Relaxed structures: Fm-3m PbS(110) on Pbca ZnSb(010)

2 cells of PbS(110) on 1 of ZnSb(010), with [001] along [100]; the film is strained by +4.2% and −3.7% in the plane and +0.6% along its normal. The learned potential PET-MAD placed the film on the substrate, for up to three pairs of terminations. DFT then relaxed up to 6 Å on each side of the interface, with the rest of the substrate held and the rest of the film rigid, and the same atoms of each slab alone.

The strained slab of Fm-3m PbS(110) alone (22 Pb and 22 S atoms), relaxed in r2SCAN+rVV10:
44
Lattice="6.194 0 0 0 8.0971 0 0 0 34.56" pbc="T T F"
Pb 3.375 1.032 6.704
Pb 3.926 5.081 6.693
S 0.688 1.033 6.779
S 0.373 5.081 6.754
Pb 0.53 3.059 8.648
S 3.696 3.05 8.556
Pb 0.53 7.103 8.648
S 3.695 7.111 8.557
S 0.085 1.032 10.99
Pb 3.603 1.032 10.966
S 0.08 5.082 11.022
Pb 3.575 5.081 10.993
Pb 0.326 3.057 13.047
S 3.423 3.057 13.047
Pb 0.326 7.105 13.047
S 3.423 7.105 13.047
S 0.326 1.032 15.161
Pb 3.423 1.032 15.161
S 0.326 5.081 15.161
Pb 3.423 5.081 15.161
Pb 0.326 3.057 17.276
S 3.423 3.057 17.276
Pb 0.326 7.105 17.276
S 3.423 7.105 17.276
S 0.326 1.032 19.39
Pb 3.423 1.032 19.39
S 0.326 5.081 19.39
Pb 3.423 5.081 19.39
Pb 0.326 3.057 21.504
S 3.423 3.057 21.504
Pb 0.326 7.105 21.504
S 3.423 7.105 21.504
S 0.578 1.034 23.54
S 0.578 5.083 23.54
Pb 3.272 1.03 23.573
Pb 3.272 5.079 23.573
Pb 0.156 3.062 25.916
Pb 0.156 7.111 25.916
S 3.123 3.058 26.028
S 3.123 7.107 26.028
S 6.111 1.041 27.781
S 6.111 5.089 27.781
Pb 3.44 1.032 27.884
Pb 3.44 5.081 27.884
